Relaxed structures from a DFT study of Ge (Fd-3m); under a constant hydrostatic pressure of 8 GPa, in tension along [100]

They can include metastable forms, forms that only their symmetry keeps from distorting, and reference structures, such as a clean host or a free molecule. Many lattices were held, and may come from another functional.

The crystal (Ge), relaxed in r2SCAN with its tensile strain held at 1% and its other strains free, under a hydrostatic pressure of 8 GPa:
{"group": "I4_1/amd", "origin": 2, "cell": {"a": 3.885, "c": 5.567}, "sites": [["Ge", "4b", 0, 0.25, 0.375]]}

The crystal (Ge), relaxed in r2SCAN with its tensile strain held at 2.5% and its other strains free, under a hydrostatic pressure of 8 GPa:
{"group": "I4_1/amd", "origin": 2, "cell": {"a": 3.867, "c": 5.65}, "sites": [["Ge", "4b", 0, 0.25, 0.375]]}

The crystal (Ge), relaxed in r2SCAN with its tensile strain held at 5% and its other strains free, under a hydrostatic pressure of 8 GPa:
{"group": "I4_1/amd", "origin": 2, "cell": {"a": 3.84, "c": 5.788}, "sites": [["Ge", "4b", 0, 0.25, 0.375]]}

The crystal (Ge), relaxed in r2SCAN with its tensile strain held at 7.5% and its other strains free, under a hydrostatic pressure of 8 GPa:
{"group": "I4_1/amd", "origin": 2, "cell": {"a": 3.815, "c": 5.925}, "sites": [["Ge", "4b", 0, 0.25, 0.375]]}

The crystal (Ge), relaxed in r2SCAN with its tensile strain held at 10% and its other strains free, under a hydrostatic pressure of 8 GPa:
{"group": "I4_1/amd", "origin": 2, "cell": {"a": 3.793, "c": 6.063}, "sites": [["Ge", "4b", 0, 0.25, 0.375]]}

The crystal (Ge), relaxed in r2SCAN with its tensile strain held at 12.5% and its other strains free, under a hydrostatic pressure of 8 GPa:
{"group": "I4_1/amd", "origin": 2, "cell": {"a": 3.773, "c": 6.201}, "sites": [["Ge", "4b", 0, 0.25, 0.375]]}

The crystal (Ge), relaxed in r2SCAN with its tensile strain held at 15% and its other strains free, under a hydrostatic pressure of 8 GPa:
{"group": "I4_1/amd", "origin": 2, "cell": {"a": 3.754, "c": 6.339}, "sites": [["Ge", "4b", 0, 0.25, 0.375]]}

The crystal (Ge), relaxed in r2SCAN with its tensile strain held at 17.5% and its other strains free, under a hydrostatic pressure of 8 GPa:
{"group": "I4_1/amd", "origin": 2, "cell": {"a": 3.733, "c": 6.476}, "sites": [["Ge", "4b", 0, 0.25, 0.375]]}

The crystal (Ge), relaxed in r2SCAN with its tensile strain held at 20% and its other strains free, under a hydrostatic pressure of 8 GPa:
{"group": "I4_1/amd", "origin": 2, "cell": {"a": 3.712, "c": 6.614}, "sites": [["Ge", "4b", 0, 0.25, 0.375]]}

The crystal (Ge), relaxed in r2SCAN with its tensile strain held at 22.5% and its other strains free, under a hydrostatic pressure of 8 GPa:
{"group": "I4_1/amd", "origin": 2, "cell": {"a": 3.69, "c": 6.752}, "sites": [["Ge", "4b", 0, 0.25, 0.375]]}

The crystal (Ge), relaxed in r2SCAN with its tensile strain held at 25% and its other strains free, under a hydrostatic pressure of 8 GPa:
{"group": "I4_1/amd", "origin": 2, "cell": {"a": 3.655, "c": 6.89}, "sites": [["Ge", "4b", 0, 0.25, 0.375]]}

The crystal (Ge), relaxed in r2SCAN with its tensile strain held at 27.5% and its other strains free, under a hydrostatic pressure of 8 GPa:
{"group": "I4_1/amd", "origin": 2, "cell": {"a": 3.606, "c": 7.028}, "sites": [["Ge", "4b", 0, 0.25, 0.375]]}

The crystal (Ge), relaxed in r2SCAN with its tensile strain held at 23.5% and its other strains free, under a hydrostatic pressure of 8 GPa:
{"group": "I4_1/amd", "origin": 2, "cell": {"a": 3.675, "c": 6.807}, "sites": [["Ge", "4b", 0, 0.25, 0.375]]}

The crystal (Ge), relaxed in PBEsol with its tensile strain held at 1% and its other strains free, under a hydrostatic pressure of 8 GPa:
{"group": "I4_1/amd", "origin": 2, "cell": {"a": 3.876, "c": 5.554}, "sites": [["Ge", "4b", 0, 0.25, 0.375]]}

The crystal (Ge), relaxed in PBEsol with its tensile strain held at 2.5% and its other strains free, under a hydrostatic pressure of 8 GPa:
{"group": "I4_1/amd", "origin": 2, "cell": {"a": 3.857, "c": 5.637}, "sites": [["Ge", "4b", 0, 0.25, 0.375]]}

The crystal (Ge), relaxed in PBEsol with its tensile strain held at 5% and its other strains free, under a hydrostatic pressure of 8 GPa:
{"group": "I4_1/amd", "origin": 2, "cell": {"a": 3.828, "c": 5.774}, "sites": [["Ge", "4b", 0, 0.25, 0.375]]}

The crystal (Ge), relaxed in PBEsol with its tensile strain held at 7.5% and its other strains free, under a hydrostatic pressure of 8 GPa:
{"group": "I4_1/amd", "origin": 2, "cell": {"a": 3.802, "c": 5.912}, "sites": [["Ge", "4b", 0, 0.25, 0.375]]}

The crystal (Ge), relaxed in PBEsol with its tensile strain held at 10% and its other strains free, under a hydrostatic pressure of 8 GPa:
{"group": "I4_1/amd", "origin": 2, "cell": {"a": 3.777, "c": 6.049}, "sites": [["Ge", "4b", 0, 0.25, 0.375]]}

The crystal (Ge), relaxed in PBEsol with its tensile strain held at 12.5% and its other strains free, under a hydrostatic pressure of 8 GPa:
{"group": "I4_1/amd", "origin": 2, "cell": {"a": 3.754, "c": 6.187}, "sites": [["Ge", "4b", 0, 0.25, 0.375]]}

The crystal (Ge), relaxed in PBEsol with its tensile strain held at 15% and its other strains free, under a hydrostatic pressure of 8 GPa:
{"group": "I4_1/amd", "origin": 2, "cell": {"a": 3.732, "c": 6.324}, "sites": [["Ge", "4b", 0, 0.25, 0.375]]}

The crystal (Ge), relaxed in PBEsol with its tensile strain held at 17.5% and its other strains free, under a hydrostatic pressure of 8 GPa:
{"group": "I4_1/amd", "origin": 2, "cell": {"a": 3.705, "c": 6.462}, "sites": [["Ge", "4b", 0, 0.25, 0.375]]}

The crystal (Ge), relaxed in PBEsol with its tensile strain held at 20% and its other strains free, under a hydrostatic pressure of 8 GPa:
{"group": "I4_1/amd", "origin": 2, "cell": {"a": 3.677, "c": 6.599}, "sites": [["Ge", "4b", 0, 0.25, 0.375]]}

The crystal (Ge), relaxed in PBEsol with its tensile strain held at 22.5% and its other strains free, under a hydrostatic pressure of 8 GPa:
{"group": "I4_1/amd", "origin": 2, "cell": {"a": 3.642, "c": 6.737}, "sites": [["Ge", "4b", 0, 0.25, 0.375]]}

The crystal (Ge), relaxed in PBEsol with its tensile strain held at 25% and its other strains free, under a hydrostatic pressure of 8 GPa:
{"group": "I4_1/amd", "origin": 2, "cell": {"a": 3.591, "c": 6.874}, "sites": [["Ge", "4b", 0, 0.25, 0.375]]}

The crystal (Ge), relaxed in PBEsol with its tensile strain held at 23.75% and its other strains free, under a hydrostatic pressure of 8 GPa:
{"group": "I4_1/amd", "origin": 2, "cell": {"a": 3.619, "c": 6.805}, "sites": [["Ge", "4b", 0, 0.25, 0.375]]}

The crystal (Ge), relaxed in PBEsol with its tensile strain held at 21.42% and its other strains free, under a hydrostatic pressure of 8 GPa:
{"group": "I4_1/amd", "origin": 2, "cell": {"a": 3.658, "c": 6.677}, "sites": [["Ge", "4b", 0, 0.25, 0.375]]}

The crystal (Ge), relaxed in RPBE with its tensile strain held at 1% and its other strains free, under a hydrostatic pressure of 8 GPa:
{"group": "I4_1/amd", "origin": 2, "cell": {"a": 3.949, "c": 5.659}, "sites": [["Ge", "4b", 0, 0.25, 0.375]]}

The crystal (Ge), relaxed in RPBE with its tensile strain held at 2.5% and its other strains free, under a hydrostatic pressure of 8 GPa:
{"group": "I4_1/amd", "origin": 2, "cell": {"a": 3.93, "c": 5.743}, "sites": [["Ge", "4b", 0, 0.25, 0.375]]}

The crystal (Ge), relaxed in RPBE with its tensile strain held at 5% and its other strains free, under a hydrostatic pressure of 8 GPa:
{"group": "I4_1/amd", "origin": 2, "cell": {"a": 3.903, "c": 5.883}, "sites": [["Ge", "4b", 0, 0.25, 0.375]]}

The crystal (Ge), relaxed in RPBE with its tensile strain held at 7.5% and its other strains free, under a hydrostatic pressure of 8 GPa:
{"group": "I4_1/amd", "origin": 2, "cell": {"a": 3.877, "c": 6.023}, "sites": [["Ge", "4b", 0, 0.25, 0.375]]}

The crystal (Ge), relaxed in RPBE with its tensile strain held at 10% and its other strains free, under a hydrostatic pressure of 8 GPa:
{"group": "I4_1/amd", "origin": 2, "cell": {"a": 3.856, "c": 6.163}, "sites": [["Ge", "4b", 0, 0.25, 0.375]]}

The crystal (Ge), relaxed in RPBE with its tensile strain held at 12.5% and its other strains free, under a hydrostatic pressure of 8 GPa:
{"group": "I4_1/amd", "origin": 2, "cell": {"a": 3.833, "c": 6.303}, "sites": [["Ge", "4b", 0, 0.25, 0.375]]}

The crystal (Ge), relaxed in RPBE with its tensile strain held at 15% and its other strains free, under a hydrostatic pressure of 8 GPa:
{"group": "I4_1/amd", "origin": 2, "cell": {"a": 3.811, "c": 6.443}, "sites": [["Ge", "4b", 0, 0.25, 0.375]]}

The crystal (Ge), relaxed in RPBE with its tensile strain held at 17.5% and its other strains free, under a hydrostatic pressure of 8 GPa:
{"group": "I4_1/amd", "origin": 2, "cell": {"a": 3.788, "c": 6.583}, "sites": [["Ge", "4b", 0, 0.25, 0.375]]}

The crystal (Ge), relaxed in RPBE with its tensile strain held at 20% and its other strains free, under a hydrostatic pressure of 8 GPa:
{"group": "I4_1/amd", "origin": 2, "cell": {"a": 3.764, "c": 6.724}, "sites": [["Ge", "4b", 0, 0.25, 0.375]]}

The crystal (Ge), relaxed in RPBE with its tensile strain held at 25% and its other strains free, under a hydrostatic pressure of 8 GPa:
{"group": "I4_1/amd", "origin": 2, "cell": {"a": 3.687, "c": 7.004}, "sites": [["Ge", "4b", 0, 0.25, 0.375]]}

The crystal (Ge), relaxed in RPBE with its tensile strain held at 23.75% and its other strains free, under a hydrostatic pressure of 8 GPa:
{"group": "I4_1/amd", "origin": 2, "cell": {"a": 3.71, "c": 6.934}, "sites": [["Ge", "4b", 0, 0.25, 0.375]]}

The crystal (Ge), relaxed in RPBE with its tensile strain held at 22.5% and its other strains free, under a hydrostatic pressure of 8 GPa:
{"group": "I4_1/amd", "origin": 2, "cell": {"a": 3.733, "c": 6.864}, "sites": [["Ge", "4b", 0, 0.25, 0.375]]}
